Relaxed structures from a DFT study of the reaction Hf* + WCl6(g) → [1 W in Hf's place, with 2 Cl adsorbed]* + HfCl4(g) at a top Hf atom (originally bonded to 6 O) on bare monoclinic HfO2(-111)

They can include metastable forms and reference structures, such as a clean host or a free molecule. Learned potentials proposed many of the starting structures, and made any amorphous part.

A slab (Cl2Hf35O72W), relaxed in r2SCAN+rVV10 with the first 36 atoms held:
110
Lattice="11.8704 0 0 -4.9449 11.0328 0 0 0 27.5" pbc="T T F"
O 7.925 3.174 6
O 2.319 6.852 6
O -3.286 10.529 6
O 10.59 0.415 6.448
O 4.985 4.093 6.448
O -0.62 7.771 6.448
O 4.385 0.5 6.553
O -1.22 4.177 6.553
O 5.045 7.855 6.553
O 8.164 0.628 6.949
Hf 9.442 2.306 6.904
O 2.559 4.306 6.949
Hf 3.837 5.984 6.904
O -3.046 7.983 6.949
Hf -1.768 9.662 6.904
O 1.771 1.988 7.136
O 8.036 5.665 7.136
O 2.431 9.343 7.136
Hf 3.791 2.556 7.16
Hf -1.815 6.234 7.16
Hf 4.451 9.911 7.16
Hf 6.25 0.095 7.445
Hf 0.579 0.316 7.425
Hf 0.645 3.773 7.445
Hf 6.844 3.994 7.425
Hf 6.91 7.45 7.445
Hf 1.239 7.671 7.425
O 5.826 2.099 7.943
O 0.221 5.776 7.943
O 6.486 9.454 7.943
O -0.571 2.208 8.154
O 5.695 5.886 8.154
O 0.089 9.564 8.154
O 8.513 3.061 8.492
O 2.908 6.738 8.492
O -2.697 10.416 8.492
O 3.728 2.902 9.131
O -1.887 6.561 9.12
O 4.403 10.255 9.124
O 6.633 0.185 9.5
O 1.031 3.828 9.496
O 7.298 7.537 9.494
O 0.234 0.275 9.722
O 6.494 3.942 9.723
O 0.88 7.628 9.728
Hf 5.476 2.025 10.029
Hf -0.101 5.717 10.029
Hf 6.152 9.369 10.044
O 4.204 0.434 10.181
O 4.874 7.783 10.188
Hf -0.3 2.235 10.26
O -1.366 4.093 10.254
Hf 5.989 5.926 10.27
Hf 0.375 9.609 10.302
Hf 8.537 3.538 10.483
Hf 2.922 7.204 10.512
Hf -2.674 10.849 10.47
O 9.655 1.673 10.579
O 4.067 5.346 10.581
O -1.57 9.035 10.552
Hf 8.367 0.066 10.73
Hf 2.772 3.807 10.745
Hf -2.86 7.458 10.753
O 8.037 5.502 11.042
O 2.428 9.181 11.031
O 1.746 1.83 11.076
O 1.643 5.599 11.228
O 7.239 1.94 11.267
O -3.982 9.295 11.294
O 4.499 2.876 11.631
O -1.132 6.592 11.566
O 5.164 10.235 11.62
O 6.062 6.476 12.26
O 0.428 10.153 12.293
O -0.28 2.638 12.423
O 8.92 3.557 12.629
O 3.259 7.223 12.646
O -2.345 10.953 12.6
O 2.385 3.676 12.844
O 3.064 11.011 12.797
O -3.189 7.365 12.857
Hf 1.595 1.653 13.165
Hf 7.614 1.967 13.322
Hf 7.667 5.5 13.326
Hf 2.076 9.119 13.326
O 0.014 4.991 13.393
O 0.865 7.427 13.379
O 0.2 0.232 13.493
O 6.542 3.794 13.501
Hf 2.091 5.675 13.461
Hf -1.1 6.92 13.514
Hf -3.546 9.4 13.476
Hf 4.529 3.245 13.59
Hf 5.131 10.612 13.582
W -1.216 3.629 13.722
O 6.399 8.882 13.844
O 5.746 1.479 13.943
Hf 5.111 7.199 13.858
O -1.504 8.849 13.906
O 4.08 5.232 14.044
Hf -0.511 10.799 13.972
O 9.473 1.574 14.099
O 3.299 1.739 14.265
O -2.262 5.28 14.266
O 3.955 9.051 14.28
O 6.639 6.3 14.758
O 1.019 9.892 14.785
O -0.513 3.053 15.168
Cl -2.884 10.453 15.698
Cl 1.661 5.804 15.833

A slab (Cl2Hf35O72W), relaxed in r2SCAN+rVV10 with the first 36 atoms held:
110
Lattice="11.8704 0 0 -4.9449 11.0328 0 0 0 27.5" pbc="T T F"
O 7.925 3.174 6
O 2.319 6.852 6
O -3.286 10.529 6
O 10.59 0.415 6.448
O 4.985 4.093 6.448
O -0.62 7.771 6.448
O 4.385 0.5 6.553
O -1.22 4.177 6.553
O 5.045 7.855 6.553
O 8.164 0.628 6.949
Hf 9.442 2.306 6.904
O 2.559 4.306 6.949
Hf 3.837 5.984 6.904
O -3.046 7.983 6.949
Hf -1.768 9.662 6.904
O 1.771 1.988 7.136
O 8.036 5.665 7.136
O 2.431 9.343 7.136
Hf 3.791 2.556 7.16
Hf -1.815 6.234 7.16
Hf 4.451 9.911 7.16
Hf 6.25 0.095 7.445
Hf 0.579 0.316 7.425
Hf 0.645 3.773 7.445
Hf 6.844 3.994 7.425
Hf 6.91 7.45 7.445
Hf 1.239 7.671 7.425
O 5.826 2.099 7.943
O 0.221 5.776 7.943
O 6.486 9.454 7.943
O -0.571 2.208 8.154
O 5.695 5.886 8.154
O 0.089 9.564 8.154
O 8.513 3.061 8.492
O 2.908 6.738 8.492
O -2.697 10.416 8.492
O 3.728 2.902 9.131
O -1.887 6.56 9.121
O 4.403 10.255 9.124
O 6.632 0.185 9.5
O 1.03 3.828 9.496
O 7.298 7.537 9.494
O 0.234 0.275 9.722
O 6.494 3.942 9.723
O 0.879 7.628 9.728
Hf 5.476 2.025 10.029
Hf -0.101 5.717 10.029
Hf 6.151 9.369 10.044
O 4.204 0.434 10.182
O 4.875 7.783 10.188
Hf -0.3 2.235 10.26
O -1.365 4.093 10.256
Hf 5.989 5.926 10.27
Hf 0.375 9.608 10.302
Hf 8.537 3.537 10.483
Hf 2.922 7.204 10.512
Hf -2.674 10.848 10.47
O 9.655 1.673 10.579
O 4.067 5.346 10.581
O -1.571 9.034 10.552
Hf 8.367 0.066 10.729
Hf 2.772 3.807 10.746
Hf -2.86 7.457 10.753
O 8.037 5.501 11.043
O 2.427 9.18 11.03
O 1.746 1.83 11.077
O 1.643 5.599 11.228
O 7.239 1.94 11.267
O -3.983 9.296 11.294
O 4.499 2.876 11.631
O -1.132 6.593 11.567
O 5.163 10.235 11.619
O 6.062 6.477 12.26
O 0.427 10.15 12.293
O -0.279 2.638 12.424
O 8.921 3.556 12.63
O 3.258 7.224 12.646
O -2.345 10.953 12.6
O 2.385 3.675 12.844
O 3.062 11.009 12.795
O -3.19 7.366 12.857
Hf 1.595 1.653 13.166
Hf 7.614 1.965 13.322
Hf 7.666 5.501 13.327
Hf 2.075 9.119 13.326
O 0.014 4.992 13.394
O 0.866 7.426 13.383
O 0.199 0.232 13.49
O 6.543 3.793 13.502
Hf 2.092 5.674 13.461
Hf -1.101 6.921 13.515
Hf -3.547 9.4 13.475
Hf 4.53 3.245 13.59
Hf 5.129 10.611 13.582
W -1.216 3.632 13.721
O 6.399 8.882 13.844
O 5.746 1.478 13.942
Hf 5.11 7.2 13.858
O -1.505 8.849 13.909
O 4.081 5.232 14.042
Hf -0.511 10.799 13.973
O 9.471 1.569 14.1
O 3.3 1.739 14.264
O -2.263 5.283 14.266
O 3.954 9.051 14.28
O 6.637 6.3 14.759
O 1.019 9.893 14.786
O -0.518 3.055 15.169
Cl -2.884 10.459 15.697
Cl 1.666 5.794 15.834

A slab (Cl2Hf35O72W), relaxed in r2SCAN+rVV10 with the first 36 atoms held:
110
Lattice="11.8704 0 0 -4.9449 11.0328 0 0 0 27.5" pbc="T T F"
O 7.925 3.174 6
O 2.319 6.852 6
O -3.286 10.529 6
O 10.59 0.415 6.448
O 4.985 4.093 6.448
O -0.62 7.771 6.448
O 4.385 0.5 6.553
O -1.22 4.177 6.553
O 5.045 7.855 6.553
O 8.164 0.628 6.949
Hf 9.442 2.306 6.904
O 2.559 4.306 6.949
Hf 3.837 5.984 6.904
O -3.046 7.983 6.949
Hf -1.768 9.662 6.904
O 1.771 1.988 7.136
O 8.036 5.665 7.136
O 2.431 9.343 7.136
Hf 3.791 2.556 7.16
Hf -1.815 6.234 7.16
Hf 4.451 9.911 7.16
Hf 6.25 0.095 7.445
Hf 0.579 0.316 7.425
Hf 0.645 3.773 7.445
Hf 6.844 3.994 7.425
Hf 6.91 7.45 7.445
Hf 1.239 7.671 7.425
O 5.826 2.099 7.943
O 0.221 5.776 7.943
O 6.486 9.454 7.943
O -0.571 2.208 8.154
O 5.695 5.886 8.154
O 0.089 9.564 8.154
O 8.513 3.061 8.492
O 2.908 6.738 8.492
O -2.697 10.416 8.492
O 3.725 2.901 9.134
O -1.872 6.602 9.12
O 4.403 10.261 9.127
O 6.636 0.187 9.503
O 1.041 3.828 9.49
O 7.299 7.538 9.493
O 0.239 0.269 9.722
O 6.494 3.944 9.725
O 0.888 7.635 9.738
Hf 5.477 2.029 10.029
Hf -0.101 5.713 10.028
Hf 6.157 9.361 10.039
O -1.379 4.106 10.148
O 4.199 0.439 10.181
Hf -0.297 2.228 10.22
O 4.871 7.779 10.18
Hf 5.982 5.926 10.271
Hf 0.375 9.614 10.3
Hf 8.548 3.553 10.471
Hf 2.922 7.202 10.519
Hf -2.678 10.875 10.507
O 9.659 1.666 10.574
O 4.059 5.346 10.591
O -1.558 9.045 10.597
Hf 8.371 0.07 10.737
Hf 2.759 3.792 10.76
Hf -2.849 7.457 10.75
O 8.038 5.517 11.035
O 1.717 1.847 11.126
O 2.435 9.195 11.06
O 1.631 5.591 11.241
O 7.241 1.941 11.275
O -3.976 9.282 11.292
O 4.5 2.879 11.632
O -1.138 6.553 11.587
O 5.142 10.191 11.617
O -0.343 2.778 12.269
O 6.075 6.484 12.261
O 0.461 10.204 12.286
O 8.971 3.584 12.563
O 3.264 7.22 12.647
O -2.352 10.969 12.634
O 8.09 0.044 12.86
O 2.391 3.695 12.867
O -3.156 7.357 12.883
O 0.156 0.234 13.327
Hf 1.517 1.733 13.298
Hf 7.641 2.031 13.313
Hf 7.705 5.503 13.322
O 0.857 7.457 13.337
Hf 2.085 9.133 13.333
O 6.559 3.819 13.469
O 0.022 5.013 13.506
Hf 2.091 5.692 13.472
Hf -1.088 6.904 13.537
Hf -3.527 9.41 13.457
Hf 4.534 3.253 13.585
Hf 5.167 10.583 13.565
W -1.156 3.528 13.728
O 6.402 8.894 13.838
O 5.781 1.511 13.937
Hf 5.121 7.182 13.861
Hf -0.502 10.826 13.939
O -1.503 8.863 13.961
O 4.093 5.237 14.056
O 9.56 1.793 14.17
O 3.32 1.746 14.263
O -2.234 5.163 14.314
O 3.967 9.04 14.276
O 0.083 2.723 14.739
O 6.67 6.303 14.752
O 1.023 9.912 14.777
Cl -3.069 10.548 15.665
Cl 1.734 5.998 15.848

A slab (Cl2Hf35O72W), relaxed in r2SCAN+rVV10 with the first 36 atoms held:
110
Lattice="11.8704 0 0 -4.9449 11.0328 0 0 0 27.5" pbc="T T F"
O 7.925 3.174 6
O 2.319 6.852 6
O -3.286 10.529 6
O 10.59 0.415 6.448
O 4.985 4.093 6.448
O -0.62 7.771 6.448
O 4.385 0.5 6.553
O -1.22 4.177 6.553
O 5.045 7.855 6.553
O 8.164 0.628 6.949
Hf 9.442 2.306 6.904
O 2.559 4.306 6.949
Hf 3.837 5.984 6.904
O -3.046 7.983 6.949
Hf -1.768 9.662 6.904
O 1.771 1.988 7.136
O 8.036 5.665 7.136
O 2.431 9.343 7.136
Hf 3.791 2.556 7.16
Hf -1.815 6.234 7.16
Hf 4.451 9.911 7.16
Hf 6.25 0.095 7.445
Hf 0.579 0.316 7.425
Hf 0.645 3.773 7.445
Hf 6.844 3.994 7.425
Hf 6.91 7.45 7.445
Hf 1.239 7.671 7.425
O 5.826 2.099 7.943
O 0.221 5.776 7.943
O 6.486 9.454 7.943
O -0.571 2.208 8.154
O 5.695 5.886 8.154
O 0.089 9.564 8.154
O 8.513 3.061 8.492
O 2.908 6.738 8.492
O -2.697 10.416 8.492
O 3.723 2.887 9.138
O -1.858 6.608 9.109
O 4.385 10.256 9.147
O 6.656 0.18 9.519
O 1.037 3.821 9.487
O 7.286 7.546 9.49
O 0.241 0.28 9.717
O 6.479 3.927 9.74
O 0.908 7.648 9.748
Hf 5.5 2.017 10.043
Hf -0.098 5.703 10.031
Hf 6.116 9.383 10.049
O 4.204 0.439 10.161
Hf -0.321 2.24 10.241
O -1.379 4.112 10.162
O 4.862 7.773 10.199
Hf 5.978 5.924 10.262
Hf 0.395 9.619 10.284
O 9.635 1.671 10.516
Hf 8.527 3.541 10.467
Hf 2.921 7.189 10.53
Hf -2.666 10.9 10.481
O 4.048 5.33 10.572
O -1.548 9.058 10.611
Hf -2.839 7.448 10.699
Hf 8.424 0.075 10.837
Hf 2.756 3.783 10.752
O 8.035 5.531 10.988
O 1.675 1.853 11.137
O 2.458 9.202 11.137
O 1.607 5.569 11.241
O 7.236 1.915 11.332
O -3.968 9.289 11.265
O 4.461 2.832 11.645
O -1.133 6.567 11.579
O 5.202 10.225 11.658
O -0.451 2.66 12.346
O 6.052 6.432 12.254
O 0.485 10.234 12.268
O 8.956 3.607 12.496
O 3.221 7.124 12.624
O -2.36 10.973 12.601
O -3.148 7.36 12.82
O 2.369 3.684 12.877
O 8.251 0.144 13.035
Hf 1.447 1.745 13.281
Hf 7.704 5.483 13.284
O 0.814 7.505 13.33
Hf 2.083 9.102 13.345
Hf -3.557 9.373 13.304
Hf 7.627 2.109 13.412
O 6.495 3.827 13.409
Hf 2.026 5.676 13.485
Hf -1.131 6.941 13.53
O 0.268 0.121 13.626
Hf 4.475 3.215 13.596
O -0.023 5.096 13.564
W -1.232 3.564 13.814
O 6.443 8.735 13.828
Hf 5.22 10.355 13.808
Hf 5.082 7.034 13.877
Hf -0.479 10.851 13.878
O 5.745 1.531 13.965
O 4.058 5.173 14.089
O 3.943 8.835 14.243
O -1.689 8.984 14.152
O 3.231 1.674 14.314
O -2.27 5.301 14.269
O 9.284 2.578 14.627
O 0.107 2.768 14.715
O 6.666 6.211 14.747
O 0.993 9.91 14.757
Cl 1.817 6.142 15.85
Cl 10.104 0.075 16.062
